Relaxed point defects in InLuCu2O4 (P-3m1)

Each is one defect in a periodic cell, named by the atoms that it adds and removes. Nearby atoms may have rearranged, and its site needn't be the most stable one. Unless it was free, the lattice is the bulk crystal's, which may come from another functional.

One interstitial O atom (Cu6In3Lu3O13, net moment 2 μB), relaxed in PBEsol with the lattice free:
25
Lattice="-5.0507 -2.916 0 5.0507 -2.916 0 0 0 11.3608" pbc="T T T"
In -1.684 -2.917 0.092
In 1.683 -2.917 0.092
O 0 -3.963 1.022
O -1.619 -0.936 1.022
O 1.619 -0.936 1.022
Cu 0 -4.098 2.837
Cu -1.503 -0.869 2.837
Cu 1.503 -0.869 2.837
O 0 -4.04 4.64
O -1.553 -0.898 4.64
O 1.553 -0.898 4.64
Lu -1.684 -2.917 5.478
Lu 1.683 -2.917 5.478
Lu 0 -0.001 6.044
O 0 -2.134 6.685
O -3.204 -1.851 6.685
O 3.203 -1.851 6.685
O 0 -0.001 8.425
Cu 0 -1.975 8.501
Cu -3.342 -1.93 8.501
Cu 3.341 -1.93 8.501
O 0 -2.045 10.338
O -3.281 -1.895 10.338
O 3.281 -1.895 10.338
In 0 -0.001 11.155
